Relaxed structures: I-4 Ti3Ge(110) on Fm-3m Cu(110)

1 cell of Ti3Ge(110) on 4 of Cu(110), with [001] along [1-10]; the film is strained by −0.9% and −1.6% in the plane and +0.8% along its normal. The learned potential PET-MAD placed the film on the substrate, for up to three pairs of terminations. DFT then relaxed up to 6 Å on each side of the interface, with the rest of the substrate held and the rest of the film rigid, and the same atoms of each slab alone.

The interface (40 Cu, 8 Ge and 24 Ti atoms), relaxed in r2SCAN+rVV10:
72
Lattice="-5.0479 0 0 -2.5239 -7.1388 0 0 0 40.32" pbc="T T F"
Cu -6.306 -5.356 7.442
Cu -3.782 -5.356 7.442
Cu -3.782 -1.787 7.442
Cu -1.258 -1.787 7.442
Cu -5.044 -3.571 8.577
Cu -2.52 -3.571 8.577
Cu -5.044 -0.002 8.577
Cu -2.52 -0.002 8.577
Cu -6.305 -5.354 9.875
Cu -3.781 -5.354 9.875
Cu -3.781 -1.784 9.875
Cu -1.257 -1.784 9.875
Cu -5.046 -3.57 11.11
Cu -2.523 -3.57 11.11
Cu -5.046 0 11.11
Cu -2.523 0 11.11
Cu -6.31 -5.354 12.348
Cu -3.786 -5.354 12.348
Cu -3.786 -1.785 12.348
Cu -1.262 -1.785 12.348
Cu -5.046 -7.137 13.616
Cu -2.531 -7.129 13.623
Cu -5.056 -3.576 13.648
Cu -2.527 -3.572 13.594
Cu -3.8 -1.784 14.841
Cu -6.314 -5.356 14.874
Cu -3.801 -5.348 14.907
Cu -1.258 -1.783 14.88
Cu -2.534 -3.596 16.039
Cu -5.063 -7.106 16.114
Cu -2.534 -7.118 16.153
Cu -5.053 -3.601 16.248
Cu -3.757 -1.758 17.271
Cu -6.329 -5.388 17.438
Cu -1.327 -1.744 17.363
Cu -3.818 -5.448 17.528
Cu -2.587 -3.625 18.387
Cu -5.114 -7.115 18.673
Cu -5.025 -0.28 18.753
Cu -5.046 -2.983 18.898
Ti -6.223 -4.834 20.208
Ti -2.18 -2.039 20.195
Ge -3.686 -4.088 20.599
Ti -3.611 -6.622 20.807
Ge -3.587 -0.074 21.073
Ti -5.063 -2.17 21.685
Ti -4.937 -5.186 22.744
Ti -2.172 -3.698 22.793
Ti -2.197 -0.99 23.16
Ti -2.388 -6.637 23.251
Ti -5.067 -2.51 24.357
Ge -3.487 -4.675 24.83
Ti -6.037 -5.088 25.384
Ge -3.731 -0.549 25.377
Ti -3.7 -7.112 25.792
Ti -2.313 -2.584 25.927
Ti -4.837 -2.122 27.323
Ti -3.705 -4.728 27.46
Ti -6.037 -6.763 27.861
Ge -6.26 -4.16 27.869
Ge -0.965 -0.038 28.411
Ti -2.544 -2.192 28.87
Ti -2.381 -5.212 29.984
Ti -4.71 -3.734 30.099
Ti -4.894 -6.677 30.511
Ti -4.706 -1.024 30.464
Ti -2.568 -2.506 31.59
Ge -6.096 -4.736 32.186
Ti -3.583 -5.104 32.411
Ge -1.168 -0.509 32.817
Ti -3.665 -0.061 32.886
Ti -4.918 -2.643 32.976

The strained slab of I-4 Ti3Ge(110) alone (8 Ge and 24 Ti atoms), relaxed in r2SCAN+rVV10:
32
Lattice="-5.0479 0 0 -2.5239 -7.1388 0 0 0 25.92" pbc="T T F"
Ti -2.395 -2.072 6.655
Ti -6.292 -4.656 6.768
Ge -3.78 -4.155 6.784
Ti -3.677 -6.719 7.137
Ge -6.179 -7.132 7.33
Ti -5.145 -2.178 8.011
Ti -4.939 -5.187 9.08
Ti -2.222 -3.672 9.126
Ti -2.251 -0.988 9.458
Ti -2.427 -6.638 9.574
Ti -5.089 -2.513 10.691
Ge -3.512 -4.676 11.168
Ti -6.066 -5.086 11.714
Ge -3.76 -0.548 11.707
Ti -3.729 -7.111 12.121
Ti -2.343 -2.582 12.257
Ti -4.867 -2.121 13.653
Ti -3.734 -4.726 13.789
Ti -6.066 -6.762 14.191
Ge -6.289 -4.159 14.199
Ge -0.994 -0.036 14.741
Ti -2.573 -2.191 15.2
Ti -2.41 -5.21 16.314
Ti -4.74 -3.732 16.428
Ti -4.924 -6.675 16.841
Ti -4.736 -1.022 16.794
Ti -2.597 -2.504 17.92
Ge -6.125 -4.734 18.516
Ti -3.612 -5.102 18.74
Ge -1.197 -0.507 19.146
Ti -3.694 -0.06 19.216
Ti -4.947 -2.641 19.306
